Relaxed point defects in Sc2GeTe4 (C2/m)

Each is one defect in a periodic cell, named by the atoms that it adds and removes. Nearby atoms may have rearranged, and its site needn't be the most stable one. Unless it was free, the lattice is the bulk crystal's, which may come from another functional.

P in place of one Te atom (Ge8PSc16Te31, charge -1), loosely relaxed in r2SCAN+rVV10:
56
Lattice="3.1655 8.2787 -6.4775 3.1655 -8.2787 -6.4775 -12.2525 0 -6.4178" pbc="T T T"
Ge -5.8 -0.001 -18.822
Sc -2.793 0.004 -17.524
P -5.165 0.002 -16.436
Sc -4.538 -1.931 -14.875
Sc -4.538 1.931 -14.875
Te -6.945 -6.209 -13.06
Te -6.923 -2.056 -13.112
Te 0.779 0.002 -13.094
Te -6.921 2.06 -13.111
Te -6.945 6.213 -13.062
Ge -1.409 -2.081 -12.958
Ge -1.407 2.083 -12.954
Te -3.556 -4.109 -12.803
Te -3.539 0.002 -12.788
Te -3.558 4.111 -12.806
Sc -5.965 -4.13 -11.126
Sc 1.73 -2.08 -11.141
Sc -5.978 0.002 -11.128
Sc 1.73 2.083 -11.141
Sc -5.963 4.135 -11.126
Te -0.958 -6.22 -9.96
Te -8.674 -4.141 -9.972
Te -0.969 -2.072 -9.975
Te -8.676 0.004 -9.957
Te -0.969 2.076 -9.974
Te -8.673 4.144 -9.973
Te -0.959 6.225 -9.959
Te -4.923 -6.176 -9.399
Te 2.726 -4.15 -9.428
Te -4.971 -2.06 -9.404
Te 2.756 0.001 -9.435
Te -4.973 2.062 -9.404
Te 2.727 4.151 -9.43
Te -4.925 6.18 -9.401
Sc 0.04 -4.143 -8.258
Sc 0.046 0.001 -8.271
Sc 0.04 4.145 -8.258
Sc -7.675 -2.072 -8.247
Sc -7.674 2.075 -8.244
Te -2.401 -4.126 -6.619
Te -2.411 0.002 -6.644
Te -2.401 4.128 -6.618
Ge 3.158 -4.144 -6.477
Ge 3.167 0.001 -6.502
Ge 3.158 4.146 -6.482
Ge -4.569 -2.089 -6.436
Ge -4.566 2.088 -6.438
Te 1.008 -6.199 -6.266
Te 1.003 -2.064 -6.3
Te -6.71 0.001 -6.288
Te 1.004 2.068 -6.3
Te 1.008 6.201 -6.267
Sc -1.43 -2.023 -4.647
Sc -1.429 2.024 -4.645
Te -0.426 -0.001 -2.916
Sc -3.063 0.002 -1.748

P in place of one Te atom (Ge8PSc16Te31, charge +1), relaxed in r2SCAN+rVV10:
56
Lattice="3.1655 8.2787 -6.4775 3.1655 -8.2787 -6.4775 -12.2525 0 -6.4178" pbc="T T T"
P -4.486 0.412 -16.275
Sc -4.331 -1.837 -14.775
Sc -4.749 2.197 -14.466
Te -6.924 -6.238 -13.184
Te -6.994 6.112 -13.197
Te -6.881 -2.012 -13.143
Te 0.756 0.002 -13.086
Te -7.096 2.041 -12.96
Ge -9.047 -8.194 -12.938
Ge -1.373 -2.083 -12.896
Te -3.571 -4.119 -12.774
Ge -1.414 2.027 -12.815
Te -3.524 4.156 -12.717
Te -3.521 0.047 -12.612
Sc -5.826 7.975 -11.434
Sc -6.092 -4.147 -11.208
Sc 1.733 -2.052 -11.126
Sc -5.981 -0.046 -11.059
Sc 1.75 2.069 -11.123
Sc -5.975 4.13 -11.101
Te -1.026 -6.214 -9.962
Te -8.74 -4.127 -9.958
Te -0.985 -2.075 -9.976
Te -0.976 2.072 -9.981
Te -0.951 6.223 -9.985
Te -8.689 -0.005 -9.944
Te -8.651 4.331 -9.928
Te -5.448 -6.515 -9.469
Te 2.747 -4.134 -9.429
Te -4.962 -2.21 -9.42
Te 2.769 0 -9.419
Te -4.952 2.054 -9.401
Te 2.733 4.12 -9.384
Te -4.823 6.135 -9.448
Sc 0.031 -4.153 -8.273
Sc -7.65 -2.116 -8.274
Sc 0.05 -0.021 -8.278
Sc -7.666 2.124 -8.303
Sc 0.033 4.163 -8.264
Te -2.37 -4.145 -6.603
Te -2.372 0.001 -6.595
Te -2.4 4.154 -6.612
Ge 3.144 -4.142 -6.529
Ge -4.475 -2.055 -6.471
Ge -4.543 2.161 -6.473
Ge 3.112 -0.09 -6.438
Te -6.597 0.013 -6.398
Ge 3.037 4.123 -6.394
Te 1.03 -6.198 -6.285
Te 1.005 -2.104 -6.291
Te 0.957 2.052 -6.281
Te 0.98 6.23 -6.291
Sc -1.414 -2.101 -4.621
Sc -1.466 2.076 -4.614
Te -0.405 0.004 -2.876
Sc -3.141 0.009 -1.769
